Relaxed surfaces of NbHf5Sc2N8 (I4/mmm)

Miller indices refer to the conventional cell with roughly a = 6.4 Å, c = 9.0 Å. A slab's termination, or an adsorbate's site, needn't be the most stable one. Unless it was free, the lattice is the bulk crystal's, which may come from another functional.

A (001) slab (10 Hf, 16 N, 2 Nb and 4 Sc atoms), relaxed in RPBE with the first 16 atoms held:
32
Lattice="6.4306 0 0 0 6.4306 0 0 0 21.8461" pbc="T T F"
N 3.215 3.215 9.741
N 0 0 9.803
N 3.215 0 9.772
Hf 1.608 1.608 9.772
Hf 4.823 1.608 9.772
N 0 3.215 9.772
Hf 1.608 4.823 9.772
Hf 4.823 4.823 9.772
Hf 0 0 12.043
Sc 3.215 0 12.043
N 1.589 1.589 12.043
N 4.841 1.589 12.043
Sc 0 3.215 12.043
Nb 3.215 3.215 12.043
N 1.589 4.841 12.043
N 4.841 4.841 12.043
Sc 3.215 0 7.543
N 1.625 1.625 7.488
N 4.805 1.625 7.488
Sc 0 3.215 7.543
N 1.625 4.805 7.488
N 4.805 4.805 7.488
Hf 3.215 3.215 7.573
Nb 0 0 7.688
Hf 1.644 1.644 14.182
Hf 4.787 1.644 14.182
Hf 1.644 4.787 14.182
Hf 4.787 4.787 14.182
N 0 0 14.318
N 3.215 0 14.382
N 0 3.215 14.382
N 3.215 3.215 14.478

A (001) slab (10 Hf, 16 N, 2 Nb and 4 Sc atoms), relaxed in RPBE with the first 16 atoms held:
32
Lattice="6.4306 0 0 0 6.4306 0 0 0 21.8461" pbc="T T F"
N 1.625 1.625 6.238
N 4.805 1.625 6.238
N 1.625 4.805 6.238
N 4.805 4.805 6.238
Sc 3.215 0 6.293
Sc 0 3.215 6.293
Hf 3.215 3.215 6.323
Nb 0 0 6.438
N 3.215 0 8.522
Hf 1.608 1.608 8.522
Hf 4.823 1.608 8.522
N 0 3.215 8.522
N 3.215 3.215 8.491
Hf 1.608 4.823 8.522
Hf 4.823 4.823 8.522
N 0 0 8.553
Hf 0 0 10.728
Sc 3.215 0 10.781
N 1.592 1.592 10.827
N 4.839 1.592 10.827
Sc 0 3.215 10.781
N 1.592 4.839 10.827
N 4.839 4.839 10.827
Nb 3.215 3.215 10.965
Hf 1.645 1.645 12.961
Hf 4.786 1.645 12.961
Hf 1.645 4.786 12.961
Hf 4.786 4.786 12.961
N 0 0 13.066
N 3.215 0 13.14
N 0 3.215 13.14
N 3.215 3.215 13.336

A (001) slab (10 Hf, 16 N, 2 Nb and 4 Sc atoms), relaxed in RPBE with the first 16 atoms held:
32
Lattice="6.4306 0 0 0 6.4306 0 0 0 21.8461" pbc="T T F"
N 3.215 3.215 6.118
N 3.215 0 6.214
N 0 3.215 6.214
N 0 0 6.278
Hf 1.644 1.644 6.414
Hf 4.787 1.644 6.414
Hf 1.644 4.787 6.414
Hf 4.787 4.787 6.414
Hf 0 0 8.553
Sc 3.215 0 8.553
N 1.589 1.589 8.553
N 4.841 1.589 8.553
Sc 0 3.215 8.553
Nb 3.215 3.215 8.553
N 1.589 4.841 8.553
N 4.841 4.841 8.553
N 0 0 10.725
Hf 1.577 1.577 10.847
Hf 4.853 1.577 10.847
Hf 1.577 4.853 10.847
Hf 4.853 4.853 10.847
N 3.215 0 10.881
N 0 3.215 10.881
N 3.215 3.215 10.923
Nb 0 0 12.899
Hf 3.215 3.215 13.043
Sc 3.215 0 13.084
N 1.627 1.627 13.125
N 4.803 1.627 13.125
Sc 0 3.215 13.084
N 1.627 4.803 13.125
N 4.803 4.803 13.125

A (001) slab with CO added as an adsorbate (1 C, 10 Hf, 16 N, 2 Nb, 1 O and 4 Sc atoms), relaxed in RPBE with the first 16 atoms held:
34
Lattice="6.4306 0 0 0 6.4306 0 0 0 21.8461" pbc="T T F"
N 3.215 3.215 6.118
N 3.215 0 6.214
N 0 3.215 6.214
N 0 0 6.278
Hf 1.644 1.644 6.414
Hf 4.787 1.644 6.414
Hf 1.644 4.787 6.414
Hf 4.787 4.787 6.414
Hf 0 0 8.553
Sc 3.215 0 8.553
N 1.589 1.589 8.553
N 4.841 1.589 8.553
Sc 0 3.215 8.553
Nb 3.215 3.215 8.553
N 1.589 4.841 8.553
N 4.841 4.841 8.553
N 0 0 10.749
N 3.215 0 10.904
Hf 1.582 1.582 10.856
Hf 4.849 1.582 10.856
N 0 3.215 10.904
N 3.215 3.215 10.903
Hf 1.582 4.849 10.856
Hf 4.849 4.849 10.856
Hf 3.215 3.215 13.033
Nb 0 0 13.074
Sc 3.215 0 13.123
N 1.653 1.653 13.084
N 4.777 1.653 13.084
Sc 0 3.216 13.123
N 1.653 4.777 13.083
N 4.777 4.777 13.083
C 0 0.002 15.158
O 0 0.003 16.332
